Relaxed point defects in Li2TaNbO6 (R3)

Each is one defect in a periodic cell, named by the atoms that it adds and removes. Nearby atoms may have rearranged, and its site needn't be the most stable one. Unless it was free, the lattice is the bulk crystal's, which may come from another functional.

One interstitial O atom (Li16Nb8O49Ta8, charge +2), loosely relaxed in HSE06:
81
Lattice="-5.1363 -8.8963 0 -10.2726 0 0 -5.1363 -2.9654 -9.2268" pbc="T T T"
Li -15.416 -11.845 -9.21
Li -5.163 -2.999 -9.205
Ta -10.523 -5.936 -8.734
Ta -17.95 -10.403 -8.552
Ta -12.803 -10.372 -8.545
Ta -15.325 -5.954 -8.473
O -7.724 -5.262 -8.387
O -8.589 -6.225 -7.865
O -13.459 -8.822 -7.652
O -8.303 -8.839 -7.651
O -10.888 -4.419 -7.68
O -16.308 -10.586 -7.632
O -11.179 -10.576 -7.607
O -11.22 -7.254 -7.614
O -13.693 -6.127 -7.604
O -5.595 -4.359 -7.607
O -13.775 -2.787 -7.567
O -8.689 -2.764 -7.598
O -16.336 -7.25 -7.526
Li -15.342 -8.944 -7.001
Li -10.227 -8.88 -7.042
Li -12.791 -4.42 -6.903
Li -7.528 -4.207 -6.784
Nb -7.646 -7.496 -6.192
Nb -12.857 -7.419 -6.216
Nb -10.248 -2.982 -6.249
Nb -5.066 -2.948 -6.211
O -9.355 -7.609 -5.373
O -7.081 -5.888 -5.354
O -14.789 -10.348 -5.275
O -9.572 -10.302 -5.273
O -11.849 -8.783 -5.315
O -14.485 -7.662 -5.299
O -12.19 -5.908 -5.288
O -14.384 -4.283 -5.262
O -9.238 -4.303 -5.337
O -11.906 -3.231 -5.336
O -6.747 -3.183 -5.317
O -17.003 -8.814 -5.246
Li -10.246 -5.925 -4.65
Li -12.826 -1.592 -4.715
Li -7.719 -1.552 -4.658
Li -15.406 -5.933 -4.606
Ta -10.369 -8.881 -4.011
Ta -15.444 -8.943 -3.912
Ta -12.82 -4.466 -3.924
Ta -7.692 -4.46 -3.947
O -8.339 -2.903 -3.069
O -13.777 -9.081 -2.988
O -8.644 -8.992 -3.018
O -10.918 -7.354 -3.044
O -5.799 -7.393 -3.034
O -13.825 -5.783 -2.998
O -8.708 -5.745 -2.999
O -6.057 -4.685 -3.045
O -11.187 -4.631 -2.995
O -3.166 -2.904 -3.011
O -6.143 -1.298 -3.016
O -11.268 -1.353 -2.923
Li -10.202 -3.004 -2.461
Li -5.124 -2.999 -2.49
Li -12.825 -7.379 -2.338
Li -7.692 -7.297 -2.336
Nb -2.761 -1.303 -1.77
Nb -7.8 -1.436 -1.675
Nb -5.13 -5.975 -1.641
Nb -10.279 -5.946 -1.633
O -4.369 -1.694 -0.854
O -4.558 -4.401 -0.752
O -12.214 -8.896 -0.68
O -7.093 -8.883 -0.671
O -14.412 -7.271 -0.672
O -9.271 -7.226 -0.683
O -11.942 -6.191 -0.735
O -6.801 -6.181 -0.73
O -9.736 -4.356 -0.683
O -6.852 -2.89 -0.718
O -9.428 -1.737 -0.737
O -1.902 -2.826 -0.312
Li -12.98 -4.682 -0.057
Li -7.806 -4.568 -0.066

One interstitial O atom (Li16Nb8O49Ta8, charge +1, atomic moments summing to 0.9 μB), loosely relaxed in HSE06:
81
Lattice="-5.1363 -8.8963 0 -10.2726 0 0 -5.1363 -2.9654 -9.2268" pbc="T T T"
Li -15.405 -2.965 -9.222
Li -17.695 -7.411 -9.11
Ta -12.854 -10.372 -8.589
Ta -17.953 -10.349 -8.556
Ta -15.375 -5.882 -8.558
Ta -10.328 -5.765 -8.422
O -11.208 -10.563 -7.654
O -13.466 -8.833 -7.669
O -8.336 -8.808 -7.661
O -5.786 -4.375 -7.652
O -13.855 -2.764 -7.665
O -8.742 -2.806 -7.661
O -16.336 -10.528 -7.601
O -16.408 -7.21 -7.635
O -11.287 -7.192 -7.595
O -13.77 -6.107 -7.606
O -8.668 -6.073 -7.579
O -11.031 -4.294 -7.581
Li -10.263 -8.859 -7.001
Li -15.391 -8.833 -7.035
Li -7.685 -4.406 -6.982
Li -12.92 -4.397 -6.944
Nb -5.139 -2.916 -6.265
Nb -12.832 -7.408 -6.243
Nb -7.686 -7.397 -6.218
Nb -10.265 -2.936 -6.216
O -14.376 -4.254 -5.383
O -14.698 -10.31 -5.301
O -9.629 -10.301 -5.325
O -16.979 -8.749 -5.322
O -11.837 -8.734 -5.312
O -14.511 -7.654 -5.348
O -9.347 -7.615 -5.311
O -12.168 -5.865 -5.349
O -7.026 -5.874 -5.289
O -9.254 -4.258 -5.3
O -11.901 -3.153 -5.294
O -6.775 -3.18 -5.313
Li -15.334 -5.918 -4.807
Li -10.257 -5.918 -4.607
Li -7.642 -1.484 -4.598
Li -2.59 -1.495 -4.623
Ta -15.376 -8.971 -3.999
Ta -10.269 -8.867 -3.953
Ta -12.852 -4.481 -3.986
Ta -7.68 -4.432 -3.932
O -13.886 -5.895 -3.252
O -5.869 -7.431 -3.051
O -3.236 -2.948 -3.059
O -13.789 -9.088 -2.992
O -8.655 -9.131 -2.998
O -10.912 -7.355 -3.033
O -8.702 -5.755 -3.033
O -11.229 -4.663 -3.011
O -6.036 -4.612 -2.954
O -8.33 -2.918 -3.007
O -11.275 -1.343 -3.04
O -6.161 -1.3 -3.037
Li -5.147 -2.865 -2.484
Li -12.812 -7.406 -2.412
Li -10.265 -2.975 -2.359
Li -7.799 -7.442 -2.341
Nb -5.2 -6.136 -1.827
Nb -10.257 -5.903 -1.639
Nb -7.673 -1.471 -1.61
Nb -2.556 -1.521 -1.645
O -3.813 -4.579 -1.166
O -14.385 -7.248 -0.761
O -6.839 -6.25 -0.799
O -7.098 -8.906 -0.689
O -12.171 -8.839 -0.688
O -9.287 -7.265 -0.719
O -11.907 -6.149 -0.707
O -9.614 -4.39 -0.695
O -11.793 -2.813 -0.716
O -6.663 -2.801 -0.672
O -4.226 -1.834 -0.696
O -9.336 -1.683 -0.701
O -4.774 -4.638 -0.291
Li -10.252 -8.833 -0.034
Li -7.667 -4.481 -0.047

One interstitial O atom (Li16Nb8O49Ta8), loosely relaxed in HSE06:
81
Lattice="-5.1363 -8.8963 0 -10.2726 0 0 -5.1363 -2.9654 -9.2268" pbc="T T T"
Li -17.805 -7.438 -9.205
Ta -17.955 -10.366 -8.568
Ta -12.835 -10.351 -8.602
Ta -15.389 -5.9 -8.566
Ta -10.312 -5.813 -8.466
O -11.195 -10.56 -7.656
O -13.471 -8.839 -7.656
O -16.424 -7.229 -7.657
O -5.788 -4.384 -7.656
O -13.845 -2.784 -7.659
O -8.725 -2.8 -7.664
O -16.327 -10.547 -7.618
O -8.313 -8.843 -7.64
O -13.789 -6.112 -7.604
O -8.66 -6.076 -7.586
O -11 -4.325 -7.6
O -11.318 -7.162 -7.538
Li -15.397 -8.851 -7.012
Li -10.254 -8.841 -7.045
Li -7.694 -4.408 -6.985
Li -12.888 -4.412 -6.946
Nb -5.141 -2.925 -6.268
Nb -12.839 -7.412 -6.234
Nb -7.688 -7.399 -6.236
Nb -10.245 -2.922 -6.232
O -14.39 -4.258 -5.367
O -14.73 -10.307 -5.302
O -9.627 -10.304 -5.333
O -16.982 -8.736 -5.31
O -11.854 -8.736 -5.296
O -14.527 -7.639 -5.342
O -9.35 -7.624 -5.328
O -12.183 -5.861 -5.328
O -7.032 -5.875 -5.302
O -9.256 -4.269 -5.317
O -11.901 -3.167 -5.32
O -6.781 -3.174 -5.326
Li -15.352 -5.921 -4.708
Li -10.258 -5.923 -4.623
Li -12.845 -1.508 -4.633
Li -7.676 -1.483 -4.594
Ta -15.391 -8.908 -3.966
Ta -10.267 -8.883 -3.956
Ta -12.838 -4.458 -3.984
Ta -7.687 -4.434 -3.948
O -13.869 -5.868 -3.213
O -3.201 -2.891 -3.11
O -13.771 -9.09 -3.008
O -8.647 -9.096 -2.999
O -10.914 -7.359 -3.044
O -5.806 -7.388 -3.025
O -8.706 -5.761 -3.046
O -11.221 -4.653 -3.01
O -6.059 -4.623 -2.983
O -8.339 -2.918 -3.022
O -11.266 -1.321 -3.027
O -6.132 -1.323 -3.031
Li -12.819 -7.411 -2.407
Li -10.264 -2.961 -2.365
Li -5.084 -2.938 -2.414
Li -7.723 -7.406 -2.341
Nb -5.12 -6.014 -1.724
Nb -10.254 -5.916 -1.642
Nb -7.675 -1.478 -1.623
Nb -2.557 -1.511 -1.65
O -3.905 -4.497 -1.214
O -14.371 -7.283 -0.755
O -6.852 -6.251 -0.787
O -12.16 -8.854 -0.695
O -7.084 -8.909 -0.688
O -9.287 -7.271 -0.719
O -11.896 -6.171 -0.712
O -9.612 -4.398 -0.704
O -11.804 -2.811 -0.726
O -6.698 -2.794 -0.67
O -4.231 -1.807 -0.71
O -9.343 -1.69 -0.709
O -4.868 -4.686 -0.181
Li -7.66 -4.486 -0.05
Li -10.25 -8.851 -0.011
Li -10.264 -0.005 -0.011

One interstitial O atom (Li16Nb8O49Ta8, charge -1, atomic moments summing to 0.9 μB), loosely relaxed in HSE06:
81
Lattice="-5.1363 -8.8963 0 -10.2726 0 0 -5.1363 -2.9654 -9.2268" pbc="T T T"
Li -15.36 -2.96 -9.189
Ta -17.939 -10.343 -8.578
Ta -12.819 -10.377 -8.539
Ta -15.393 -5.922 -8.522
Ta -10.272 -5.914 -8.547
O -16.302 -10.563 -7.627
O -11.193 -10.559 -7.585
O -13.475 -8.849 -7.631
O -8.307 -8.825 -7.642
O -11.274 -7.245 -7.632
O -13.76 -6.093 -7.58
O -8.673 -6.105 -7.579
O -10.917 -4.39 -7.623
O -5.794 -4.348 -7.618
O -13.826 -2.776 -7.64
O -8.677 -2.81 -7.609
O -16.44 -7.141 -7.45
Li -10.226 -8.873 -6.969
Li -15.399 -8.84 -7.047
Li -12.836 -4.4 -6.982
Li -7.677 -4.445 -6.876
Nb -12.829 -7.407 -6.24
Nb -7.689 -7.383 -6.206
Nb -5.137 -2.968 -6.227
Nb -10.257 -2.933 -6.244
O -9.427 -7.657 -5.371
O -14.768 -10.291 -5.318
O -9.622 -10.326 -5.292
O -11.867 -8.746 -5.291
O -14.491 -7.608 -5.317
O -12.161 -5.884 -5.297
O -7.101 -5.829 -5.278
O -14.361 -4.281 -5.295
O -9.266 -4.247 -5.259
O -11.903 -3.163 -5.311
O -6.745 -3.213 -5.262
O -17.005 -8.718 -5.246
Li -10.249 -5.943 -4.76
Li -5.163 -5.887 -4.616
Li -7.685 -1.527 -4.647
Li -2.57 -1.473 -4.583
Ta -15.386 -8.868 -3.927
Ta -10.264 -8.875 -3.943
Ta -12.807 -4.446 -3.941
Ta -7.753 -4.461 -3.834
O -8.709 -6.191 -3.342
O -8.327 -2.715 -3.194
O -8.633 -9.116 -3.012
O -13.773 -9.017 -2.966
O -10.95 -7.394 -2.977
O -5.766 -7.342 -3.015
O -13.793 -5.758 -3.003
O -6.031 -4.653 -3.036
O -11.136 -4.63 -3.014
O -3.173 -2.928 -3.004
O -11.252 -1.299 -2.995
O -6.1 -1.314 -2.999
Li -7.643 -7.517 -2.354
Li -5.112 -2.955 -2.373
Li -10.206 -2.891 -2.403
Li -12.802 -7.37 -2.292
O -8.48 -4.799 -1.99
Nb -10.163 -5.919 -1.706
Nb -7.678 -1.485 -1.668
Nb -5.105 -5.913 -1.627
Nb -2.557 -1.478 -1.602
O -12.198 -8.884 -0.676
O -7.03 -8.836 -0.694
O -9.208 -7.259 -0.716
O -14.382 -7.246 -0.697
O -11.896 -6.21 -0.739
O -4.465 -4.375 -0.7
O -6.697 -2.814 -0.715
O -9.351 -1.795 -0.731
O -4.229 -1.673 -0.698
O -6.695 -6.175 -0.641
O -11.889 -2.775 -0.624
O -9.966 -4.531 -0.34
Li -7.729 -4.488 -0.119
Li -10.265 -8.876 -0.02
Li -12.766 -4.502 -0.05

One interstitial O atom (Li16Nb8O49Ta8, charge -2), loosely relaxed in HSE06:
81
Lattice="-5.1363 -8.8963 0 -10.2726 0 0 -5.1363 -2.9654 -9.2268" pbc="T T T"
Li -10.21 -2.999 -9.175
Ta -17.967 -10.392 -8.556
Ta -12.807 -10.325 -8.625
Ta -15.417 -5.918 -8.539
Ta -10.263 -5.943 -8.535
O -11.174 -10.564 -7.656
O -13.447 -8.824 -7.657
O -8.697 -2.779 -7.66
O -16.331 -10.564 -7.61
O -8.312 -8.895 -7.577
O -16.412 -7.243 -7.613
O -13.827 -6.086 -7.561
O -8.628 -6.102 -7.575
O -10.924 -4.372 -7.638
O -5.801 -4.383 -7.63
O -13.818 -2.813 -7.602
O -11.366 -7.084 -7.423
Li -10.279 -8.793 -7.272
Li -15.348 -8.891 -6.962
Li -7.724 -4.394 -7.007
Li -12.789 -4.448 -6.843
Nb -12.851 -7.38 -6.17
Nb -7.7 -7.419 -6.229
Nb -10.276 -2.971 -6.234
Nb -5.149 -2.925 -6.248
O -14.604 -7.691 -5.408
O -14.774 -10.34 -5.293
O -9.661 -10.279 -5.337
O -17.028 -8.758 -5.258
O -9.371 -7.592 -5.314
O -7.031 -5.895 -5.282
O -9.241 -4.302 -5.306
O -11.887 -3.249 -5.314
O -6.795 -3.161 -5.316
O -11.898 -8.723 -5.231
O -12.292 -5.85 -5.212
O -14.448 -4.22 -5.223
Li -12.839 -1.572 -4.826
Li -15.388 -5.989 -4.677
Li -10.355 -5.866 -4.604
Li -7.727 -1.475 -4.589
Ta -15.399 -8.86 -3.925
Ta -10.255 -8.859 -3.939
Ta -7.701 -4.459 -3.948
Ta -12.992 -4.474 -3.756
O -13.924 -6.173 -3.32
O -3.124 -2.581 -3.313
O -13.747 -9.13 -3.016
O -5.803 -7.395 -2.974
O -10.941 -7.341 -3.019
O -8.717 -5.749 -3.01
O -11.247 -4.642 -2.992
O -6.068 -4.646 -2.989
O -8.33 -2.931 -3.01
O -6.099 -1.316 -3.004
O -8.668 -8.965 -2.94
O -11.177 -1.3 -2.944
Li -4.993 -2.926 -2.459
Li -12.837 -7.496 -2.406
Li -7.638 -7.346 -2.291
Li -10.258 -2.965 -2.35
O -3.577 -4.391 -1.962
Nb -4.945 -5.851 -1.707
Nb -2.55 -1.501 -1.71
Nb -10.285 -5.918 -1.622
Nb -7.672 -1.497 -1.612
O -6.799 -6.214 -0.763
O -12.149 -8.864 -0.689
O -7.098 -8.879 -0.708
O -14.332 -7.277 -0.734
O -9.31 -7.243 -0.684
O -11.911 -6.138 -0.671
O -9.627 -4.381 -0.692
O -11.816 -2.782 -0.714
O -6.714 -2.831 -0.666
O -4.213 -1.844 -0.735
O -9.329 -1.687 -0.687
Li -2.669 -4.419 -0.241
Li -5.16 -8.874 -0.082
O -4.809 -4.723 -0.105
Li -7.655 -4.522 -0.028
